Relaxed surfaces of Cu5InSi2Se8 (P1)

Miller indices refer to the conventional cell with roughly a = 11.1 Å, b = 11.8 Å, c = 7.9 Å, alpha = 90.0°, beta = 90.0°, gamma = 90.0°. A slab's termination, or an adsorbate's site, needn't be the most stable one. Unless it was free, the lattice is the bulk crystal's, which may come from another functional.

A (1-11) slab (30 Cu, 6 In, 48 Se and 12 Si atoms), relaxed in r2SCAN with the first 36 atoms held:
96
Lattice="13.6293 0 0 -4.6096 13.4818 0 0 0 25.751" pbc="T T F"
In 5.603 5.734 11.005
Cu -0.113 12.474 11.031
Cu 6.745 12.51 11.033
Cu -1.093 5.873 11.091
Se -1.264 10.371 11.199
Se 5.604 10.385 11.194
Se 4.395 3.421 11.295
Se 11.389 3.813 11.48
Cu 3.301 10.769 11.804
Cu -3.551 10.794 11.928
Cu 9.078 3.908 11.978
Cu 2.118 3.954 11.963
Se 1.044 1.829 12.181
Se 7.913 1.826 12.18
Se 2.19 8.664 12.171
Se 9.066 8.707 12.473
Cu -0.103 9.004 12.774
Cu 6.753 9.058 12.823
Cu 5.638 2.099 12.899
Cu 12.388 2.205 12.928
Se 4.42 0.067 13.183
Se 11.318 0.072 13.214
Se 5.469 7.048 13.196
Se -1.142 6.892 13.287
Cu 3.145 7.163 13.784
Cu 2.181 0.542 13.862
Cu 9.046 0.531 13.88
Cu 10.219 7.26 13.978
Se 3.07 11.971 13.975
Se 9.12 5.101 14.112
Se 2.047 5.05 14.16
Se -3.613 11.928 14.154
Si -0.21 5.534 14.831
Si 0.936 12.451 14.807
Se -0.321 10.351 14.875
Si 7.741 12.345 14.851
Se 10.139 3.731 7.035
Se 4.503 10.204 7.289
Se -2.18 10.405 7.465
Se 3.766 3.797 7.578
Cu 10.895 5.641 7.931
Cu 4.905 12.193 8.223
Se 7.685 8.962 8.279
Se 0.219 2.036 8.414
Cu 8.257 3.741 8.433
Se 6.676 1.921 8.509
Se 1.042 8.846 8.493
Cu 2.636 10.685 8.644
Cu 1.73 3.845 8.743
Cu 9.438 10.591 8.672
In 11.401 2.84 9.107
Si -1.213 9.376 9.128
Si 5.565 9.371 9.136
Si 4.43 2.47 9.168
Se 4.309 7.277 9.23
Se 3.325 0.383 9.402
Se 10.016 0.459 9.542
Se -2.145 7.213 9.455
Si 1.112 0.8 10.132
Si 7.802 0.752 10.187
Se 8.009 5.242 10.243
Si 2.096 7.59 10.174
In 8.976 7.683 10.159
Se 1.167 5.503 10.33
Se 2.124 12.209 10.306
Se 9.024 12.255 10.306
Se 5.329 3.477 14.907
Se 6.636 10.331 14.925
Se 12.296 3.429 14.985
In 6.694 5.737 15.131
Si 10.064 3.812 15.795
Si -2.455 10.635 15.8
Se 2.196 1.803 15.944
Cu 6.59 1.82 15.944
Se 8.951 1.807 15.925
Si 3.228 3.888 15.925
Se 3.034 8.43 15.879
Se 10.161 8.587 16.087
In 4.195 10.721 16.103
Cu -0.12 1.794 16.159
Cu 7.843 8.793 16.2
Cu 3.374 0.046 16.946
Se -0.055 6.314 16.906
Cu 11.253 6.673 16.874
Se 1.112 13.33 16.864
Se 7.645 13.417 16.883
Cu 4.167 6.751 16.991
Cu 9.816 0.063 17.206
Se 6.521 7.209 17.3
Cu -3.698 13.27 17.272
Cu 8.278 5.855 17.577
In 0.824 9.047 17.598
Se 10.218 4.746 17.838
Se 3.383 4.767 17.9
Se -2.254 11.576 17.85
Se 4.33 11.803 18.344

A (010) slab (15 Cu, 3 In, 24 Se and 6 Si atoms), relaxed in r2SCAN with the first 16 atoms held:
48
Lattice="7.9158 0 0 -0.0318 11.0722 0 0 0 24.4624" pbc="T T F"
Cu 1.912 8.321 10.98
Si 6.088 8.313 11.023
Se 4.071 9.527 11.017
Si 2.13 2.805 11.102
Cu 5.986 2.776 11.059
Se 3.974 4.146 11.085
Se 0.126 4.178 11.12
Se 7.883 9.724 11.082
Se 2.004 6.856 12.906
In 4.181 0.126 13.047
Cu 7.897 0.074 13.009
Se 1.943 1.533 13.04
Se 6.05 6.87 12.973
Si 0.117 5.515 13.078
Cu 4.015 5.497 13.056
Se 6.157 1.67 13.162
Se 7.791 9.687 6.925
Se 0.248 4.101 7.032
Se 4.384 4.222 7.102
Se 3.655 9.83 7.121
Cu 5.72 8.889 7.834
Cu 2.347 3.331 7.911
Si 1.74 8.949 7.937
Si 6.27 3.362 7.98
Cu 7.673 5.463 8.907
Cu 0.337 10.895 8.926
Cu 3.761 5.518 9.044
Se 1.804 6.935 8.983
Cu 4.27 0.054 9.065
Se 6.267 1.391 9.1
Se 5.812 6.942 9.233
Se 2.202 1.4 9.313
Se 0.081 4.282 14.945
Se 7.544 9.692 14.99
Cu 2.094 2.939 15.084
Se 4.147 4.284 15.104
In 1.778 8.316 15.137
Se 3.966 9.714 15.209
Cu 6.034 2.724 15.333
Cu 5.675 8.02 15.361
Si 4.323 6.173 16.278
Cu 4.031 0.584 16.531
Cu 0.292 6.017 16.521
In 7.837 0.714 16.557
Se 2.119 1.749 17.136
Se 2.362 6.9 17.297
Se 6.158 6.845 17.402
Se 5.782 1.766 17.494
